Relaxed crystal structures

Sr4Sn2Se9 (Pbam), relaxed in r2SCAN+rVV10:
{"group": "Pbam", "cell": {"a": 12.022, "b": 16.105, "c": 8.594}, "sites": [["Sr", "8i", 0.1133, 0.3273, 0.2477], ["Sr", "8i", 0.2451, 0.5729, 0.2514], ["Sn", "4g", 0.0873, 0.8234, 0], ["Sn", "4h", 0.049, 0.8941, 0.5], ["Se", "4e", 0, 0, 0.273], ["Se", "4g", 0.0399, 0.5692, 0], ["Se", "4g", 0.125, 0.1799, 0], ["Se", "4g", 0.2403, 0.9313, 0], ["Se", "4h", 0.0364, 0.5705, 0.5], ["Se", "4h", 0.1344, 0.1863, 0.5], ["Se", "4h", 0.2447, 0.4269, 0.5], ["Se", "8i", 0.1285, 0.7522, 0.2583]]}

Li2Sn2Se3 (C2/m), relaxed in r2SCAN+rVV10:
{"group": "C2/m", "cell": {"a": 13.1, "b": 4.277, "c": 6.69, "beta": 117.13}, "sites": [["Li", "4i", 0.2007, 0, 0.07], ["Sn", "4i", 0.4132, 0, 0.6531], ["Se", "2a", 0, 0, 0], ["Se", "4i", 0.2171, 0, 0.7018]]}

Li2Sn2Se3 (P21/c), relaxed in r2SCAN+rVV10:
{"group": "P2_1/c", "cell": {"a": 9.297, "b": 11.084, "c": 6.652, "beta": 93.7}, "sites": [["Li", "4e", -0.0386, 0.0159, 0.7675], ["Li", "4e", 0.1653, 0.2515, 0.2948], ["Sn", "4e", 0.4631, 0.368, 0.1689], ["Sn", "4e", 0.2559, 0.6772, 0.1812], ["Se", "4e", 0.1852, 0.0451, 0.5516], ["Se", "4e", 0.3688, 0.1481, 1.0463], ["Se", "4e", 0.0606, 0.8217, 0.9647]]}

BiSnSe2Br (C2/m), relaxed in r2SCAN+rVV10:
{"group": "C2/m", "cell": {"a": 13.749, "b": 4.153, "c": 10.51, "beta": 92.82}, "sites": [["Bi", "4i", 0.2754, 0, 0.3133], ["Sn", "2a", 0, 0, 0], ["Sn", "2c", 0, 0, 0.5], ["Se", "4i", 0.0953, 0, 0.7538], ["Se", "4i", 0.3562, 0, 0.5607], ["Br", "4i", 0.3586, 0, 0.9101]]}

BiSnSe2Br (Pnma), relaxed in r2SCAN+rVV10:
{"group": "Pnma", "cell": {"a": 10.214, "b": 4.176, "c": 14.423}, "sites": [["Bi", "4c", 0.1511, 0.25, 0.046], ["Sn", "4c", 0.5089, 0.75, 0.1294], ["Se", "4c", 0.0024, 0.25, 0.8782], ["Se", "4c", 0.3498, 0.75, 0.9747], ["Br", "4c", 0.317, 0.25, 0.2138]]}

BiSnSe2I (Pnma), relaxed in r2SCAN+rVV10:
{"group": "Pnma", "cell": {"a": 10.372, "b": 4.214, "c": 14.77}, "sites": [["Bi", "4c", 0.152, 0.25, 0.0432], ["Sn", "4c", 0.5124, 0.75, 0.1259], ["Se", "4c", -0.004, 0.25, 0.8827], ["Se", "4c", 0.3525, 0.75, 0.9768], ["I", "4c", 0.3105, 0.25, 0.2238]]}
